Relaxed point defects in Be2Ge2As3P (C2)

Each is one defect in a periodic cell, named by the atoms that it adds and removes. Nearby atoms may have rearranged, and its site needn't be the most stable one. Unless it was free, the lattice is the bulk crystal's, which may come from another functional.

Cd in place of one Ge atom (As18Be12CdGe11P6, charge -2), loosely relaxed in r2SCAN:
48
Lattice="-3.6185 8.026 -4.7777 3.6185 8.026 4.7777 4.7479 0 -9.5715" pbc="T T T"
As 2.246 6.703 -10.638
As 2.302 12.062 -10.515
Be 0.473 8.022 -10.222
As 4.709 9.46 -9.58
Be 2.972 5.386 -8.972
Be 2.969 10.747 -8.877
As 1.228 9.335 -8.527
Cd 5.298 2.569 -7.759
Ge 5.336 7.96 -7.767
Ge 5.333 13.331 -7.764
P 3.566 6.521 -7.194
P 3.405 1.058 -7.144
P 3.592 11.881 -7.142
Ge 1.757 2.536 -6.587
Ge 1.808 7.961 -6.608
Ge 1.791 13.294 -6.596
As -0.083 6.633 -5.856
As 5.932 9.329 -5.848
As -0.089 11.982 -5.818
Be 4.147 5.339 -5.445
Be -1.781 8.034 -5.428
Be 4.22 10.704 -5.438
As 2.364 4.095 -4.809
As 2.447 9.488 -4.812
As 2.351 14.796 -4.756
Be 0.597 5.337 -4.136
Be 6.536 7.985 -4.119
Be 0.65 10.664 -4.138
As -1.015 9.275 -3.776
As 4.796 6.617 -3.747
As 4.874 11.986 -3.722
Ge 2.956 2.605 -2.975
Ge 2.949 7.968 -2.971
Ge 2.957 13.263 -2.973
P 1.188 1.189 -2.382
P 1.217 6.507 -2.4
P 1.165 11.87 -2.395
Ge -0.563 7.949 -1.865
Ge -0.566 2.669 -1.814
Ge -0.606 13.313 -1.754
As 3.445 9.335 -1.029
Be 1.796 5.36 -0.686
Be 1.72 10.698 -0.665
As -0.012 4.22 -0.092
As 0.028 14.871 0.007
Be 4.189 8.034 0.667
As 2.448 11.998 1.009
As 2.475 6.635 1.062
